Relaxed crystal structures

RhNbO4 (I41md), relaxed in r2SCAN:
{"group": "I4_1md", "cell": {"a": 6.702, "c": 5.99}, "sites": [["Nb", "4a", 0, 0, -0.01], ["Rh", "4a", 0, 0, 0.5069], ["O", "8b", 0, 0.1955, 0.2492], ["O", "8b", 0, 0.2043, 0.7669]]}

CrNbO4 (I41md), relaxed in r2SCAN:
{"group": "I4_1md", "cell": {"a": 6.587, "c": 6.005}, "sites": [["Nb", "4a", 0, 0, -0.008], ["Cr", "4a", 0, 0, 0.5029], ["O", "8b", 0, 0.1955, 0.2571], ["O", "8b", 0, 0.1992, 0.7597]]}

HfNb2O6 (P42/mnm), relaxed in r2SCAN:
{"group": "P4_2/mnm", "cell": {"a": 4.912, "c": 9.035}, "sites": [["Hf", "2a", 0, 0, 0], ["Nb", "4e", 0, 0, 0.3481], ["O", "4f", 0.2884, 0.2884, 0], ["O", "8j", 0.2895, 0.2895, 0.331]]}

NbMoO4 (Pbcn), relaxed in r2SCAN:
{"group": "Pbcn", "cell": {"a": 4.762, "b": 11.903, "c": 4.774}, "sites": [["Nb", "4c", 0, 0.1828, 0.25], ["Mo", "4c", 0, 0.4485, 0.25], ["O", "8d", 0.225, 0.3124, 0.0731], ["O", "8d", 0.2349, 0.0699, 0.0834]]}

RuNbO4 (Pbcn), relaxed in r2SCAN:
{"group": "Pbcn", "cell": {"a": 4.671, "b": 11.622, "c": 4.863}, "sites": [["Nb", "4c", 0, 0.1791, 0.25], ["Ru", "4c", 0, 0.4396, 0.25], ["O", "8d", 0.2335, 0.3097, 0.0735], ["O", "8d", 0.2469, 0.0656, 0.083]]}

RhNbO4 (Pbcn), relaxed in r2SCANh:
{"group": "Pbcn", "cell": {"a": 4.484, "b": 11.652, "c": 4.976}, "sites": [["Nb", "4c", 0, 0.1737, 0.25], ["Rh", "4c", 0, 0.4329, 0.25], ["O", "8d", 0.2391, 0.3056, 0.0751], ["O", "8d", 0.256, 0.0616, 0.0874]]}

NbWO4 (Pbcn), relaxed in r2SCANh:
{"group": "Pbcn", "cell": {"a": 4.805, "b": 11.81, "c": 4.726}, "sites": [["Nb", "4c", 0, 0.1843, 0.25], ["W", "4c", 0, 0.4489, 0.25], ["O", "8d", 0.2277, 0.3146, 0.0746], ["O", "8d", 0.2346, 0.0702, 0.084]]}

CrNbO4 (Pbcn), relaxed in r2SCANh:
{"group": "Pbcn", "cell": {"a": 4.502, "b": 11.536, "c": 4.849}, "sites": [["Nb", "4c", 0, 0.1714, 0.25], ["Cr", "4c", 0, 0.4354, 0.25], ["O", "8d", 0.2287, 0.3101, 0.0765], ["O", "8d", 0.2577, 0.0611, 0.0837]]}

NbTcO4 (Pbcn), relaxed in r2SCAN:
{"group": "Pbcn", "cell": {"a": 4.884, "b": 11.148, "c": 4.793}, "sites": [["Nb", "4c", 0, 0.1943, 0.25], ["Tc", "4c", 0, 0.4461, 0.25], ["O", "8d", 0.2445, 0.3189, 0.0659], ["O", "8d", 0.2469, 0.0704, 0.0784]]}

RuNbO4 (P21/c), relaxed in r2SCANh:
{"group": "P2_1/c", "cell": {"a": 4.892, "b": 4.595, "c": 11.615, "beta": 93.15}, "sites": [["Ru", "4e", 0.2758, 0.0028, 0.4409], ["Nb", "4e", 0.2428, 0.021, 0.1782], ["O", "4e", 0.0813, 0.2344, 0.3104], ["O", "4e", 0.435, 0.7681, 0.3077], ["O", "4e", 0.0727, 0.2674, 0.0636], ["O", "4e", 0.4048, 0.7673, 0.0664]]}

NbMoO4 (P2/c), relaxed in r2SCAN:
{"group": "P2/c", "cell": {"a": 4.76, "b": 5.789, "c": 5.064, "beta": 88.39}, "sites": [["Nb", "2e", 0, 0.1622, 0.25], ["Mo", "2f", 0.5, 0.6369, 0.25], ["O", "4g", 0.2234, 0.1151, 0.9193], ["O", "4g", 0.2543, 0.3705, 0.4125]]}

NbMoO4 (P-1), relaxed in r2SCAN:
{"group": "P-1", "cell": {"a": 4.686, "b": 5.769, "c": 5.071, "alpha": 86.81, "beta": 87.2, "gamma": 88.56}, "sites": [["Nb", "2i", -0.0213, 0.1629, 0.2385], ["Mo", "2i", 0.5052, 0.6255, 0.2879], ["O", "2i", 0.2181, 0.12, 0.9049], ["O", "2i", 0.7663, 0.1104, 0.5791], ["O", "2i", 0.2339, 0.3639, 0.399], ["O", "2i", 0.7251, 0.3769, 0.0624]]}
